Relaxed structures from a DFT study of one Xe atom in phosphosilicate glass with one P to eight Si (modelled as Si32P4O74)

They can include metastable forms, forms that only their symmetry keeps from distorting, and reference structures, such as a clean host or a free molecule. Many lattices were held, and may come from another functional. Learned potentials proposed many of the starting structures, and made any amorphous part.

A cell of the film with one added Xe (74 O, 4 P, 32 Si and 1 Xe atoms), relaxed in r2SCAN+rVV10:
111
Lattice="12.1253 0.0608 -0.2685 0.059 11.2453 0.1404 -0.2671 0.1407 11.6367" pbc="T T T"
O 11.107 3.57 0.075
O 2.426 3.973 0.059
Si 11.02 7.199 0.072
O 3.067 10.434 0.156
Si 6.493 8.051 0.315
O 5.053 8.781 0.302
Si 9.104 9.686 0.349
O 7.133 2.031 0.582
O 5.445 0.057 0.681
Si 3.503 3.065 0.833
O 7.655 9.085 0.756
Si 4.425 10.114 0.948
O 0.908 0.142 1.281
O 6.345 6.795 1.315
O 11.053 6.729 1.628
O 9.707 10.426 1.631
O 2.767 1.941 1.716
O 4.348 4.029 1.813
Si 7.622 2.331 2.109
O 8.502 3.698 2.258
Si 1.55 1.13 2.394
O 4.164 9.894 2.514
O 1.704 6.5 2.593
O 8.556 1.187 2.738
O 0.398 2.11 2.937
Si 6.016 6.746 2.903
O 6.261 2.584 2.984
Si 5.247 3.84 3.13
P 10.575 6.95 3.09
Si 9.227 10.938 3.083
O 9.497 5.869 3.337
O 4.602 7.441 3.345
O 6.068 5.212 3.369
O 10.147 8.288 3.438
O 2.179 0.327 3.628
Si 9.243 4.269 3.572
O 7.198 7.565 3.625
O 7.987 10.122 3.69
O 10.692 3.628 3.819
P 1.181 5.948 3.822
Si 4.35 8.983 3.831
O 1.108 4.403 3.932
O 11.826 6.467 3.949
Si 0.098 3.119 4.138
O 10.502 10.932 4.066
O 4.276 3.624 4.405
Si 7.231 8.952 4.457
O 5.679 9.417 4.666
O 3.049 9.26 4.755
O 8.34 4.051 4.887
O 2.005 6.417 5.09
Si 2.251 10.645 5.077
Si 11.267 10.611 5.446
O 0.731 10.328 5.497
O 0.44 2.44 5.556
O 7.956 8.63 5.848
Si 4.503 3.884 5.98
O 2.976 0.192 6.107
O 10.919 0.684 6.203
O 6.057 4.191 6.26
Si 7.652 4.463 6.292
O 10.768 9.332 6.304
O 3.664 5.214 6.465
P 2.205 5.781 6.538
Si 11.781 1.981 6.604
O 7.991 6.019 6.562
O 3.896 2.624 6.75
O 1.148 4.861 6.923
Si 7.967 7.558 7.045
Si 3.805 1.067 7.164
O 10.78 3.093 7.2
O 5.305 0.527 7.366
O 2.357 7.06 7.415
O 8.237 3.523 7.476
O 6.608 7.794 7.859
O 9.267 7.909 7.94
Si 10.446 9.015 7.855
O 0.674 1.446 8.013
Si 9.571 3.085 8.264
O 7.671 11.188 8.416
O 3.117 0.99 8.632
O 10.114 10.389 8.626
O 11.707 8.412 8.662
Si 6.125 11.296 8.844
O 9.435 1.669 9.024
Si 2.8 7.208 9.002
O 4.349 7.522 9.024
Si 1.789 1.767 9.118
Si 5.77 8.241 9.137
O 2.036 3.35 9.203
O 5.569 9.838 9.259
Si 9.028 11.369 9.267
O 9.883 4.224 9.384
O 2.471 5.836 9.749
O 2.016 8.41 9.714
Xe 6.099 4.608 9.79
O 5.93 1.088 9.945
Si 1.674 4.532 10.223
O 0.072 4.856 10.192
Si 0.505 8.642 10.219
O 6.554 7.711 10.451
O 1.341 1.277 10.581
P 10.798 4.623 10.579
O 0.379 10.137 10.807
O 8.739 10.911 10.792
O 10.211 6.051 10.878
O 0.099 7.631 11.428
Si 5.577 1.504 11.467
O 4.277 2.482 11.454
O 9.768 8.584 11.5
Si 1.317 11.177 11.608

A cell of the film with one added Xe (74 O, 4 P, 32 Si and 1 Xe atoms), relaxed in r2SCAN+rVV10:
111
Lattice="12.1253 0.0608 -0.2685 0.059 11.2453 0.1404 -0.2671 0.1407 11.6367" pbc="T T T"
O 2.442 4.052 0.026
Si 11.073 7.229 0.032
O 11.237 3.448 0.095
Si 9.171 9.63 0.239
O 3.12 10.458 0.163
Si 6.493 7.987 0.35
O 5.084 8.765 0.429
O 7.115 2.131 0.469
O 7.701 9.039 0.559
O 5.462 0.107 0.697
Si 3.466 3.111 0.825
Si 4.464 10.139 0.986
O 0.929 0.092 1.315
O 6.444 6.823 1.457
O 11.135 7.128 1.65
O 9.806 10.179 1.603
O 2.67 1.999 1.665
O 4.288 4.025 1.867
Si 7.623 2.292 2.011
O 8.537 3.606 2.295
Si 1.533 1.132 2.403
O 8.508 1.027 2.451
O 1.729 6.381 2.488
O 4.169 9.944 2.548
O 6.259 2.551 2.885
O 0.331 2.015 3.01
Si 6.018 6.727 3.014
Si 9.209 10.822 2.958
Si 5.24 3.788 3.138
O 9.606 5.815 3.059
P 10.616 6.987 3.101
O 6.021 5.174 3.408
O 4.605 7.469 3.381
O 7.957 9.979 3.51
O 2.269 0.388 3.616
Si 9.268 4.292 3.554
P 1.215 5.866 3.736
O 10.108 8.191 3.725
O 10.678 3.606 3.903
O 1.112 4.325 3.868
O 11.881 6.418 3.883
O 7.175 7.457 3.864
Si 4.355 9.017 3.853
O 10.417 10.927 4.013
Si 0.083 3.079 4.179
O 4.343 3.501 4.456
Si 7.232 8.951 4.488
O 5.689 9.454 4.673
O 3.052 9.3 4.775
O 8.36 4.287 4.884
O 2.071 6.327 4.986
Si 2.247 10.691 5.054
O 0.699 10.388 5.368
Si 11.241 10.654 5.367
Xe 7.525 1.155 5.596
O 0.461 2.479 5.625
O 7.957 8.839 5.912
Si 4.557 3.842 6.02
O 2.903 0.247 6.121
O 10.9 0.736 6.11
O 6.061 4.359 6.28
Si 7.653 4.67 6.294
O 10.787 9.401 6.277
O 3.578 5.08 6.484
P 2.161 5.738 6.468
O 7.969 6.224 6.543
Si 11.735 2.002 6.628
O 4.133 2.536 6.841
O 1.032 4.904 6.843
Si 7.991 7.735 7.085
Si 3.795 1.001 7.218
O 10.715 3.101 7.224
O 2.334 7.041 7.307
O 5.172 0.218 7.478
O 8.232 3.803 7.533
Si 10.482 9.133 7.834
O 6.675 7.949 7.963
O 9.311 8.025 7.963
O 0.56 1.423 8.081
Si 9.503 3.171 8.285
O 3.037 0.992 8.647
O 11.76 8.531 8.603
O 10.128 10.523 8.574
O 7.586 10.986 8.575
O 9.203 1.73 8.942
Si 2.791 7.187 8.888
O 4.352 7.43 8.86
Si 6.036 11.144 8.975
Si 1.714 1.76 9.142
O 1.967 3.344 9.182
Si 5.729 8.153 9.217
Si 8.982 11.398 9.27
O 9.88 4.201 9.491
O 5.501 9.728 9.537
O 2.437 5.83 9.645
O 2.067 8.411 9.63
O 5.842 1.087 9.927
Si 1.656 4.551 10.189
O 0.056 4.876 10.201
Si 0.564 8.656 10.166
O 6.371 7.454 10.527
O 1.322 1.286 10.626
P 10.842 4.563 10.659
O 0.447 10.117 10.825
O 8.862 10.999 10.833
O 10.252 5.955 11.096
O 0.139 7.587 11.316
O 9.802 8.559 11.264
Si 5.541 1.553 11.446
O 4.255 2.547 11.444
Si 1.353 11.171 11.637

A cell of the film with one added Xe (74 O, 4 P, 32 Si and 1 Xe atoms), relaxed in r2SCAN+rVV10:
111
Lattice="12.1253 0.0608 -0.2685 0.059 11.2453 0.1404 -0.2671 0.1407 11.6367" pbc="T T T"
O 11.221 3.63 0.03
Si 10.986 7.194 -0.003
Si 6.372 8.023 0.345
Si 9.052 9.653 0.291
O 4.98 8.839 0.369
O 3.053 10.56 0.354
O 7.145 2.094 0.527
O 7.603 9.029 0.641
O 5.468 0.132 0.672
Si 3.496 3.191 0.778
Si 4.455 10.201 1.046
O 0.793 0.396 1.177
O 6.255 6.847 1.433
O 10.915 6.66 1.537
O 9.638 10.355 1.602
O 2.67 2.138 1.671
O 4.323 4.108 1.818
Si 7.588 2.317 2.081
Si 1.485 1.279 2.339
O 8.508 3.641 2.299
O 1.725 5.995 2.446
Xe 0.927 8.922 2.539
O 4.351 10.002 2.634
O 8.477 1.124 2.688
O 6.214 2.599 2.93
O 0.287 2.121 2.992
Si 5.958 6.779 3.019
P 10.525 6.859 3.03
Si 5.208 3.857 3.137
Si 9.188 10.897 3.052
O 9.452 5.796 3.335
O 6.006 5.231 3.439
O 10.119 8.189 3.438
O 2.183 0.414 3.503
O 4.57 7.522 3.479
Si 9.193 4.214 3.638
O 7.983 10.071 3.71
P 1.168 5.751 3.757
O 11.816 6.33 3.795
O 7.168 7.537 3.763
O 10.628 3.578 3.972
Si 4.408 9.083 3.959
O 10.491 10.904 4.006
O 1.098 4.268 4.156
Si 0.026 3.045 4.262
O 4.284 3.598 4.444
Si 7.26 8.94 4.56
O 3.096 9.438 4.836
O 5.729 9.431 4.84
O 8.249 4.022 4.928
O 1.962 6.43 4.956
Si 2.253 10.825 5.02
Si 11.254 10.641 5.402
O 0.739 10.526 5.488
O 0.403 2.331 5.647
O 8.037 8.657 5.93
O 2.977 0.46 5.974
Si 4.487 3.969 6.005
O 10.769 0.665 6.18
O 6.006 4.402 6.314
Si 7.616 4.512 6.337
O 10.85 9.329 6.259
O 3.552 5.253 6.424
P 2.113 5.869 6.451
O 8.091 6.034 6.572
Si 11.655 1.919 6.651
O 4.035 2.71 6.873
O 1.023 5.004 6.873
Si 3.817 1.138 7.148
Si 8.088 7.555 7.101
O 10.662 3.08 7.156
O 2.28 7.181 7.281
O 5.235 0.424 7.383
O 8.127 3.557 7.549
Si 10.536 9.04 7.819
O 9.43 7.867 7.939
O 6.783 7.775 7.995
O 0.491 1.377 8.107
Si 9.493 3.084 8.266
O 7.643 11.194 8.382
O 3.025 0.992 8.549
O 11.838 8.522 8.608
O 10.101 10.388 8.587
O 4.351 7.573 8.746
Si 2.802 7.259 8.854
Si 6.106 11.266 8.856
O 9.392 1.659 9.011
Si 1.718 1.775 9.062
O 1.96 3.36 9.064
Si 5.77 8.19 9.145
Si 9.003 11.355 9.23
O 9.887 4.195 9.375
O 5.649 9.794 9.352
O 2.506 5.84 9.524
O 2.094 8.401 9.735
O 5.889 1.119 9.908
Si 1.685 4.579 10.071
O 0.083 4.919 10.078
Si 0.575 8.674 10.215
P 10.84 4.65 10.513
O 6.288 7.515 10.52
O 1.408 1.336 10.564
O 10.204 6.062 10.773
O 0.471 10.161 10.827
O 8.708 10.902 10.756
Si 5.574 1.571 11.433
O 4.301 2.582 11.44
O 0.073 7.631 11.361
O 9.748 8.587 11.421
O 2.226 4.229 11.541
Si 1.328 11.274 11.621

A cell of the film with one added Xe (74 O, 4 P, 32 Si and 1 Xe atoms), relaxed in r2SCAN+rVV10:
111
Lattice="12.1253 0.0608 -0.2685 0.059 11.2453 0.1404 -0.2671 0.1407 11.6367" pbc="T T T"
Si 11.099 7.266 0.001
O 11.723 4.236 0.168
Si 9.005 9.565 0.244
O 3.263 10.559 0.188
Xe 10.556 1.603 0.347
Si 6.345 7.802 0.341
O 5.042 8.725 0.499
O 7.669 8.703 0.481
O 7.131 2.134 0.584
O 5.614 0.05 0.715
Si 3.5 3.171 0.812
Si 4.556 10.146 1.049
O 1.111 0.027 1.399
O 6.275 6.639 1.448
O 10.944 6.712 1.527
O 9.381 10.264 1.626
O 2.645 2.11 1.663
O 4.288 4.084 1.886
Si 7.541 2.316 2.155
O 8.46 3.636 2.407
O 1.731 6.34 2.448
Si 1.64 1.145 2.454
O 4.292 9.975 2.623
O 8.363 1.09 2.769
O 6.16 2.557 2.989
Si 5.932 6.681 3.029
P 10.567 6.893 3.028
O 0.388 1.943 3.076
Si 9.013 10.836 3.083
Si 5.155 3.804 3.21
O 9.535 5.784 3.348
O 4.528 7.443 3.377
O 10.131 8.215 3.428
O 5.955 5.165 3.56
O 2.441 0.475 3.675
Si 9.239 4.211 3.696
P 1.198 5.838 3.693
O 7.786 10.034 3.722
O 11.872 6.428 3.817
O 7.116 7.477 3.776
O 10.673 3.515 3.908
O 1.075 4.302 3.855
Si 4.314 8.977 3.897
O 10.304 10.859 4.042
Si 0.093 3.036 4.208
O 4.224 3.5 4.496
Si 7.134 8.876 4.589
O 2.954 9.271 4.72
O 2.061 6.29 4.946
O 5.583 9.298 4.867
O 8.361 4.049 5.044
Si 2.233 10.697 5.033
O 0.653 10.471 5.195
Si 11.222 10.637 5.342
O 0.482 2.441 5.655
O 7.956 8.65 5.943
O 10.893 0.698 6.125
Si 4.476 3.778 6.068
O 2.826 0.12 6.206
O 10.92 9.35 6.272
O 6.031 4.103 6.38
Si 7.615 4.477 6.424
P 2.151 5.725 6.434
O 3.594 5.107 6.501
Si 11.732 1.969 6.641
O 7.841 6.06 6.604
O 1.045 4.861 6.807
O 3.926 2.497 6.851
Si 8.084 7.563 7.122
O 10.699 3.089 7.172
Si 3.709 0.946 7.256
O 2.263 7.049 7.253
O 5.139 0.262 7.484
O 8.247 3.709 7.714
O 9.533 7.761 7.802
Si 10.574 9.001 7.809
O 0.509 1.429 8.153
O 6.968 7.923 8.197
Si 9.602 3.096 8.351
O 7.582 11.198 8.353
O 4.394 7.7 8.49
O 10.036 10.326 8.557
O 2.98 0.899 8.7
O 11.846 8.516 8.672
Si 2.901 7.216 8.766
Si 6.082 11.22 8.939
O 9.374 1.615 8.955
O 2.042 3.315 9.136
Si 1.702 1.749 9.182
Si 5.758 8.192 9.179
Si 8.951 11.313 9.194
O 2.809 5.778 9.477
O 10.172 4.052 9.559
O 5.682 9.77 9.552
O 2.149 8.298 9.682
O 5.896 1.123 9.947
O 0.285 5.111 9.904
Si 1.856 4.617 10.05
Si 0.668 8.646 10.225
P 11.113 4.883 10.483
O 6.014 7.3 10.504
O 10.331 6.246 10.583
O 1.347 1.34 10.7
O 8.578 10.799 10.695
O 0.623 10.143 10.81
O 9.914 8.693 11.417
Si 5.603 1.538 11.488
O 4.302 2.511 11.516
O 0.221 7.683 11.462
O 2.304 4.267 11.551
Si 1.474 11.198 11.677

A cell of the film with one added Xe (74 O, 4 P, 32 Si and 1 Xe atoms), relaxed in r2SCAN+rVV10:
111
Lattice="12.0731 -0.0934 -0.0073 -0.094 11.4388 0.0469 -0.0072 0.0464 11.8446" pbc="T T T"
O 0.406 0.642 0.139
O 3.047 1.089 0.11
Si 4.047 6.022 0.105
O 5.6 1.663 0.287
O 1.307 3.082 0.333
O 7.486 4.847 0.439
Si 8.579 10.189 0.409
O 9.944 11.036 0.371
Si 7.17 1.414 0.454
O 7.345 11.236 0.547
Si 1.613 1.529 0.676
Si 1.381 4.636 0.69
O 4.067 9.912 0.731
O 10.003 2.771 0.814
O 2.921 5.099 0.777
P 6.89 6.132 0.767
O 5.355 6.113 1.094
O 8.605 9.221 1.711
O 7.659 2.164 1.816
O 7.546 6.806 2.033
O 6.053 8.886 2.11
Si 9.164 2.635 2.205
O 0.676 4.824 2.159
Si 4.64 9.63 2.194
O 1.599 1.282 2.265
O 0.742 7.386 2.355
Si 7.508 8.373 2.533
Xe 4.524 3.508 3.036
O 9.36 4.015 3.048
P 0.554 6.117 3.039
O 3.622 8.683 3.046
O 4.847 11.033 3.014
O 9.681 1.462 3.182
Si 1.15 0.397 3.515
O 1.832 10.443 3.649
O 11.571 11.344 3.64
O 11.217 5.852 3.704
O 7.768 8.511 4.123
Si 10.282 0.42 4.237
Si 10.295 4.604 4.226
O 1.613 5.816 4.174
Si 2.785 9.333 4.282
O 9.171 10.654 4.596
Si 5.036 11.054 4.629
O 1.576 1.354 4.748
O 11.321 3.487 4.815
O 6.549 10.695 5.005
O 4.786 1.108 5.136
O 1.956 8.245 5.142
Si 7.907 9.81 5.113
O 3.915 10.047 5.237
Si 2.346 6.686 5.339
O 3.98 6.652 5.324
O 9.376 5.115 5.463
O 10.59 1.13 5.668
Si 11.193 2.55 6.145
O 5.104 3.267 6.242
Si 1.683 1.431 6.329
P 4.666 1.803 6.525
O 6.034 5.649 6.594
Si 4.969 6.855 6.609
O 1.837 6.039 6.737
O 5.824 8.204 6.682
O 8.057 9.407 6.684
O 3.139 1.969 6.78
O 7.639 3.608 6.807
O 0.548 2.423 6.879
Si 9.054 4.382 6.88
O 1.422 11.326 6.92
Si 6.165 4.143 7.131
O 10.204 3.283 7.182
O 5.41 1.178 7.61
Si 6.862 8.943 7.693
O 4.011 6.856 7.923
O 3.469 10.581 8.045
O 8.994 5.423 8.103
Si 2.67 5.964 8.133
P 1.978 10.937 8.332
O 6.09 10.167 8.405
O 3.176 4.471 8.503
O 5.791 4.075 8.695
O 1.254 9.584 8.661
O 7.41 7.985 8.884
Si 4.706 10.516 9.142
O 11.336 5.687 9.227
O 1.887 0.547 9.291
O 1.8 6.538 9.343
Si 4.41 4.176 9.536
Si 9.764 5.445 9.527
O 4.831 0.308 10.109
Si 0.402 6.465 10.14
O 4.283 9.232 10.059
Si 0.611 9.445 10.192
O 11.493 10.429 10.247
O 4.082 2.833 10.31
O 9.623 4.042 10.295
O 9.199 6.726 10.346
O 10.546 1.537 10.422
Si 8.025 7.833 10.373
O -0.033 7.991 10.418
O 4.535 5.428 10.557
O 8.459 9.29 10.927
Si 4.365 1.471 11.111
O 8.035 2.06 11.062
Si 9.547 2.65 11.089
Si 11.161 0.223 11.156
O 1.867 9.601 11.2
Si 3.389 9.083 11.394
O 0.57 5.587 11.478
O 6.924 7.27 11.464
O 3.405 7.523 11.78

A cell of the film with one added Xe (74 O, 4 P, 32 Si and 1 Xe atoms), relaxed in r2SCAN+rVV10:
111
Lattice="12.0731 -0.0934 -0.0073 -0.094 11.4388 0.0469 -0.0072 0.0464 11.8446" pbc="T T T"
O 3.071 1.117 0.117
Si 4.075 6.048 0.123
O 0.431 0.668 0.166
O 5.625 1.693 0.298
O 1.333 3.113 0.347
Si 8.601 10.216 0.422
O 9.969 11.058 0.385
Si 7.194 1.444 0.469
O 7.52 4.868 0.454
O 7.369 11.265 0.56
Si 1.641 1.56 0.691
Si 1.408 4.666 0.708
O 4.094 9.946 0.745
O 10.03 2.788 0.846
O 2.949 5.127 0.798
P 6.921 6.153 0.78
O 5.386 6.131 1.107
O 8.625 9.25 1.726
O 7.679 2.192 1.835
O 7.576 6.829 2.045
O 6.074 8.901 2.118
Si 9.182 2.657 2.232
O 0.704 4.854 2.178
Si 4.669 9.66 2.207
O 1.638 1.316 2.281
O 0.753 7.416 2.377
Si 7.531 8.396 2.545
O 4.888 11.061 3.024
Xe 4.593 3.564 3.061
O 9.381 4.039 3.074
P 0.576 6.145 3.06
O 3.646 8.72 3.061
O 9.686 1.485 3.216
Si 1.176 0.432 3.527
O 11.689 -0.057 3.586
O 11.243 5.87 3.729
O 1.858 10.479 3.671
O 7.784 8.536 4.136
O 1.64 5.852 4.192
Si 10.31 0.439 4.252
Si 10.321 4.622 4.251
Si 2.815 9.371 4.299
O 9.21 10.663 4.609
Si 5.073 11.089 4.639
O 1.588 1.388 4.764
O 11.344 3.501 4.837
O 6.587 10.73 5.019
O 4.82 1.146 5.139
Si 7.937 9.833 5.126
O 1.988 8.283 5.162
O 3.949 10.085 5.249
O 4.008 6.682 5.342
Si 2.373 6.722 5.357
O 9.407 5.134 5.492
O 10.628 1.138 5.686
Si 11.218 2.562 6.166
Si 1.71 1.456 6.345
O 5.127 3.3 6.258
P 4.695 1.833 6.532
O 6.065 5.68 6.607
Si 4.997 6.883 6.625
O 5.848 8.235 6.699
O 8.085 9.428 6.697
O 3.168 1.995 6.786
O 7.661 3.631 6.825
O 1.862 6.078 6.756
O 0.574 2.442 6.905
Si 9.081 4.395 6.904
O 1.457 11.347 6.929
Si 6.19 4.173 7.146
O 10.224 3.288 7.202
O 5.438 1.202 7.615
Si 6.891 8.969 7.708
O 4.042 6.881 7.941
O 9.024 5.433 8.13
O 3.5 10.598 8.059
Si 2.695 5.996 8.151
P 2.01 10.959 8.343
O 6.125 10.194 8.423
O 3.195 4.5 8.518
O 5.812 4.109 8.709
O 1.281 9.61 8.673
O 7.438 8.007 8.897
O 11.368 5.715 9.244
Si 4.738 10.539 9.157
O 1.92 0.572 9.3
O 1.83 6.573 9.363
Si 4.431 4.206 9.549
Si 9.798 5.469 9.551
O 4.858 0.336 10.119
O 4.318 9.257 10.076
Si 0.431 6.496 10.158
Si 0.641 9.473 10.206
O 4.106 2.861 10.319
O 9.666 4.073 10.332
O 11.527 10.461 10.264
O 10.577 1.566 10.447
O 9.231 6.756 10.361
Si 8.052 7.857 10.386
O -0.007 8.021 10.435
O 4.554 5.456 10.572
O 8.479 9.316 10.941
Si 4.39 1.499 11.121
O 8.065 2.092 11.082
Si 9.579 2.678 11.117
Si 11.19 0.249 11.178
O 1.899 9.627 11.211
Si 3.422 9.11 11.41
O 0.6 5.62 11.497
O 6.952 7.288 11.475
O 3.439 7.553 11.805

A cell of the film with one added Xe (74 O, 4 P, 32 Si and 1 Xe atoms), relaxed in r2SCAN+rVV10:
111
Lattice="12.0731 -0.0934 -0.0073 -0.094 11.4388 0.0469 -0.0072 0.0464 11.8446" pbc="T T T"
O 0.35 0.653 0.092
O 2.996 1.052 0.105
Si 4.06 5.941 0.162
O 5.539 1.65 0.301
O 1.289 3.075 0.341
O 9.898 11.023 0.344
Si 8.535 10.176 0.402
Si 7.112 1.396 0.453
O 7.561 4.827 0.454
O 7.296 11.217 0.541
Si 1.563 1.511 0.657
Si 1.413 4.618 0.73
O 3.987 9.869 0.728
O 9.956 2.732 0.774
P 6.919 6.094 0.768
O 2.974 5.007 0.899
O 5.391 6.015 1.117
O 8.583 9.233 1.722
O 7.615 2.152 1.808
O 7.558 6.807 2.022
O 6.03 8.861 2.017
O 1.529 1.243 2.242
Si 9.128 2.622 2.172
O 0.663 4.826 2.172
Si 4.63 9.617 2.164
O 0.698 7.393 2.366
Si 7.473 8.374 2.514
O 4.846 11.049 2.918
O 9.348 4.007 3.001
P 0.529 6.121 3.048
O 3.67 8.685 3.094
O 9.653 1.459 3.157
Si 1.078 0.325 3.467
O 1.761 10.367 3.564
O 11.499 11.275 3.582
O 11.196 5.831 3.713
O 7.655 8.54 4.113
Si 10.235 0.393 4.197
Si 10.268 4.572 4.2
O 1.601 5.842 4.175
Si 2.783 9.368 4.275
Si 4.995 11.172 4.529
O 9.095 10.656 4.558
O 1.501 1.255 4.717
O 11.292 3.451 4.784
O 4.766 1.278 4.915
O 6.485 10.777 4.957
Si 7.811 9.853 5.086
O 2.026 8.265 5.177
O 3.843 10.228 5.187
O 3.989 6.601 5.334
Si 2.357 6.688 5.341
O 9.329 5.056 5.432
O 10.578 1.084 5.629
Si 11.166 2.508 6.11
O 5.052 3.368 6.154
Si 1.657 1.398 6.286
P 4.643 1.877 6.357
O 3.116 1.99 6.65
O 6.077 5.686 6.634
Si 4.961 6.844 6.624
Xe 10.983 8.119 6.561
O 1.828 6.036 6.728
O 5.746 8.235 6.695
O 7.953 9.47 6.66
O 0.526 2.394 6.84
O 7.599 3.586 6.825
Si 9.028 4.339 6.861
O 1.414 11.316 6.937
O 10.169 3.227 7.148
Si 6.13 4.153 7.115
O 5.408 1.187 7.388
Si 6.807 8.96 7.695
O 4.005 6.809 7.938
O 9.022 5.4 8.068
Si 2.638 5.955 8.135
O 3.452 10.564 8.062
P 1.965 10.931 8.35
O 3.091 4.453 8.533
O 6.055 10.164 8.456
O 5.706 4.044 8.664
O 1.244 9.578 8.679
O 7.386 7.981 8.859
Si 4.659 10.464 9.182
O 1.877 0.54 9.309
O 11.339 5.592 9.296
O 1.768 6.579 9.319
Si 4.343 4.139 9.534
Si 9.747 5.409 9.516
O 4.803 0.285 10.109
O 4.224 9.175 10.078
Si 0.397 6.444 10.154
Si 0.564 9.405 10.188
O 11.457 10.402 10.232
O 4.025 2.787 10.292
O 9.54 4.004 10.261
O 9.179 6.707 10.306
O 10.471 1.502 10.374
Si 7.996 7.805 10.351
O 11.967 7.865 10.385
O 4.489 5.362 10.588
O 8.41 9.258 10.933
O 7.963 2.032 11.048
Si 11.108 0.206 11.122
Si 4.315 1.439 11.114
Si 9.478 2.614 11.055
O 1.807 9.501 11.22
O 6.904 7.209 11.441
Si 3.334 8.998 11.414
O 0.679 5.616 11.504
O 3.409 7.446 11.835

A cell of the film with one added Xe (74 O, 4 P, 32 Si and 1 Xe atoms), relaxed in r2SCAN+rVV10:
111
Lattice="11.4814 -0.0971 -0.2241 -0.0976 11.6864 0.1578 -0.2229 0.1594 11.5289" pbc="T T T"
Si 5.193 1.078 -0.085
O 10.384 3.493 -0.078
Si 3.553 8.115 0.053
O 9.218 8.456 0.076
O 7.773 3.667 0.254
Si 11.284 2.291 0.481
Si 9.187 4.439 0.476
O 4.538 4.488 0.602
O 10.283 1.026 0.739
P 5.195 5.766 0.828
O 4.264 7.012 1.026
O 3.162 9.346 0.991
O 2.325 0.112 1.088
O 8.517 10.876 1.093
O 1.413 5.081 1.247
O 0.493 8.165 1.283
O 5.446 1.043 1.517
O 10.882 10.457 1.475
P 9.768 11.503 1.811
O 9.456 4.845 2.001
Si 2.741 10.48 2.04
O 0.446 2.868 2.131
O 6.144 5.807 2.073
P 1.454 4.08 2.296
Si 0.174 9.288 2.384
O 2.809 3.326 2.479
Xe 6.966 8.594 2.944
Si 5.032 0.438 2.962
O 1.551 9.9 2.967
O 4.007 10.816 2.958
O 9.65 0.14 3.052
O 5.435 3.583 3.179
O 10.749 8.539 3.277
Si 6.2 4.962 3.487
Si 3.96 3.087 3.606
Si 9.268 4.918 3.598
O 1.065 4.624 3.72
O 4.14 1.503 3.822
O 7.711 4.706 3.923
O 6.241 11.655 3.919
O 9.729 6.334 4.204
O 10.16 3.744 4.259
Si 10.629 7.613 4.581
O 5.442 5.713 4.708
Si 0.243 3.815 4.885
O 3.502 3.984 4.873
O 0.827 2.306 4.981
O 3.071 6.716 5.098
Si 6.953 11.497 5.341
O 7.856 1.174 5.438
Si 4.013 5.438 5.429
O 0.567 7.218 5.358
O 7.867 10.185 5.499
O 9.973 8.562 5.684
O 10.424 0.962 6.029
Si 2.005 7.551 6
O 2.164 9.168 5.966
Si 0.526 1.368 6.279
O 0.438 4.525 6.328
O 1.298 11.707 6.341
Si 8.669 9.126 6.412
Si 8.987 1.513 6.518
O 5.815 11.412 6.526
O 5.048 8.966 6.748
O 8.94 3.094 6.803
O 7.779 7.825 6.778
Si 2.089 10.437 6.948
O 4.004 5.228 7.031
P 5.009 10.319 7.287
O 3.587 10.973 7.332
O 2.149 7.014 7.536
O 0.858 2.283 7.6
O 9.191 9.88 7.732
Si 0.581 3.879 7.831
O 8.521 5.454 7.833
O 8.667 0.729 7.909
Si 7.756 6.864 8.064
Si 9.093 3.977 8.151
Si 2.93 5.728 8.158
O 1.393 9.987 8.329
O 10.696 4.031 8.455
O 1.841 4.589 8.542
O 6.237 6.618 8.525
O 5.568 10.461 8.749
Si 9.376 11.162 8.674
O 10.944 11.53 8.824
O 8.498 7.673 9.248
O 8.254 3.255 9.343
O 3.854 6.03 9.449
O 5.891 4.26 9.631
Si 5.44 5.802 9.648
Si 0.765 10.822 9.557
O 1.946 0.185 9.96
O 8.827 10.85 10.137
O 10.884 7.261 10.289
Si 5.311 10.103 10.318
Si 6.972 3.299 10.351
O 4.303 8.848 10.424
Si 9.303 7.367 10.596
O 6.212 1.905 10.653
O 0.359 9.782 10.705
O 1.997 7.69 10.894
O 6.681 9.667 11.028
O 3.523 1.915 11.13
O 8.838 5.944 11.147
O 5.862 6.391 11.141
O 4.738 11.394 11.075
Si 2.1 1.152 11.246
Si 0.527 8.255 11.222
O 0.806 2.138 11.272
Si 8.21 10.011 11.341
